Relaxed surfaces of CuAlZn2Se4 (I-42m)

Miller indices refer to the conventional cell with roughly a = 5.6 Å, c = 11.1 Å. A slab's termination, or an adsorbate's site, needn't be the most stable one. Unless it was free, the lattice is the bulk crystal's, which may come from another functional.

A (110) slab (3 Al, 3 Cu, 12 Se and 6 Zn atoms), relaxed in r2SCAN+rVV10 with the first 8 atoms held:
24
Lattice="6.8394 0 0 -2.2432 6.4611 0 0 0 24.059" pbc="T T F"
Al 0 0 11.035
Se 0.037 2.397 11.035
Cu 2.298 3.231 11.035
Se 2.344 5.64 11.035
Zn 3.42 0 13.017
Se 3.406 2.443 13.024
Zn -1.122 3.231 13.017
Se -1.136 5.673 13.009
Se -0.015 2.464 6.906
Se 2.263 5.667 6.906
Cu 6.501 0.241 7.623
Al 1.957 3.473 7.6
Zn -1.071 3.189 8.971
Zn 1.232 6.427 8.971
Se 3.448 2.413 9.069
Se -1.095 5.644 9.105
Se 0.044 2.35 14.985
Al 2.273 3.249 15.01
Se 2.391 5.649 14.985
Cu -2.051 6.324 15.185
Zn 2.999 0.147 16.458
Zn 5.441 3.58 16.458
Se 3.336 2.492 16.994
Se -1.213 5.728 17.34

A (101) slab (6 Al, 6 Cu, 24 Se and 12 Zn atoms), relaxed in r2SCAN+rVV10:
48
Lattice="5.6068 0 0 0 12.477 0 0 0 29.1663" pbc="T T F"
Se 1.257 4.476 7.523
Se 4 10.493 7.563
Cu 5.549 12.024 8.059
Zn 2.552 3.026 8.72
Se 4.156 6.797 8.804
Zn 5.279 8.876 8.813
Se 1.611 0.717 8.991
Al 0.083 5.068 9.433
Al 2.889 11.229 9.543
Se 4.331 3.192 10.254
Se 1.499 9.384 10.25
Zn 0.037 1.211 10.843
Zn 2.877 7.375 10.776
Se 1.4 5.565 11.41
Se 4.248 11.788 11.446
Cu 2.834 3.737 12.057
Cu 0.042 9.929 12.087
Se 1.431 1.885 12.736
Se 4.22 8.096 12.706
Zn 0.033 6.202 13.317
Zn 2.829 12.452 13.334
Se 4.232 4.306 13.952
Se 1.444 10.538 13.953
Al 0.029 2.476 14.595
Al 2.832 8.681 14.571
Se 4.247 0.619 15.213
Se 1.428 6.851 15.214
Zn 2.837 4.955 15.849
Zn 0.026 11.182 15.832
Se 4.235 9.272 16.43
Se 1.417 3.061 16.46
Cu 2.845 1.228 17.079
Cu 0.031 7.42 17.109
Se 1.444 11.846 17.721
Se 4.204 5.592 17.757
Zn 2.84 9.946 18.324
Zn 0.073 3.782 18.391
Se 4.303 1.773 18.916
Se 1.528 7.965 18.912
Al 0.086 12.404 19.623
Al 2.886 6.089 19.733
Se 4.415 10.44 20.175
Zn 2.475 2.281 20.353
Se 1.352 4.36 20.363
Zn 5.355 8.131 20.446
Cu 2.746 11.61 21.108
Se 1.196 0.664 21.604
Se 4.061 6.681 21.643

A (102) slab (6 Al, 6 Cu, 24 Se and 12 Zn atoms), relaxed in r2SCAN+rVV10:
48
Lattice="5.6068 0 0 0 15.8108 0 0 0 24.0773" pbc="T T F"
Se 4.168 1.949 6.81
Se 4.243 5.901 6.752
Se 4.217 9.784 7.031
Se 4.108 13.782 6.997
Zn 5.291 3.86 7.542
Cu 5.184 15.807 7.596
Al 5.195 7.76 7.713
Zn 5.278 11.866 7.701
Zn 2.967 1.918 8.866
Cu 3.09 5.932 8.861
Al 2.892 13.88 9.015
Se 1.458 15.791 9.044
Se 1.539 3.985 9.081
Se 1.484 7.803 9.111
Zn 2.821 9.866 9.05
Se 1.508 11.881 9.193
Se 4.263 2.002 11.01
Al 0.124 3.893 11.02
Se 4.325 5.868 10.957
Se 4.246 13.796 11.018
Zn 0.059 15.798 11.05
Se 4.26 9.85 11.063
Cu 0.041 11.834 11.112
Zn 0.097 7.882 11.164
Zn 2.9 5.893 12.913
Cu 2.845 1.941 12.965
Se 1.457 3.925 13.014
Zn 2.862 13.788 13.028
Se 1.521 7.907 13.121
Al 2.927 9.882 13.058
Se 1.46 11.773 13.067
Se 1.443 15.789 13.059
Se 4.311 1.894 14.884
Zn 0.018 3.909 15.027
Se 4.288 5.972 14.967
Se 4.343 9.79 14.997
Se 4.261 13.795 15.033
Al 0.089 15.706 15.062
Cu 0.286 7.843 15.216
Zn 0.164 11.857 15.211
Zn 2.475 1.909 16.376
Al 2.391 6.015 16.364
Zn 2.488 9.915 16.536
Cu 2.381 13.779 16.481
Se 1.414 3.991 17.046
Se 1.304 15.804 17.08
Se 1.439 7.874 17.325
Se 1.365 11.826 17.267

A (001) slab (3 Al, 3 Cu, 12 Se and 6 Zn atoms), relaxed in r2SCAN+rVV10:
24
Lattice="5.6068 0 0 0 5.6068 0 0 0 30.8594" pbc="T T F"
Se 4.075 1.16 8.41
Zn 0 2.803 8.367
Se 1.532 4.447 8.41
Cu 2.803 2.803 9.736
Al 0 0 9.864
Se 1.396 1.427 11.212
Se 4.211 4.18 11.212
Zn 2.803 0 12.621
Zn 0 2.803 12.661
Se 4.195 1.4 14.071
Se 1.412 4.207 14.071
Cu 0 0 15.43
Al 2.803 2.803 15.43
Se 1.412 1.4 16.789
Se 4.195 4.207 16.789
Zn 2.803 0 18.238
Zn 0 2.803 18.198
Se 4.211 1.427 19.648
Se 1.396 4.18 19.648
Al 0 0 20.996
Cu 2.803 2.803 21.123
Se 1.532 1.16 22.449
Se 4.075 4.447 22.449
Zn 0 2.803 22.492
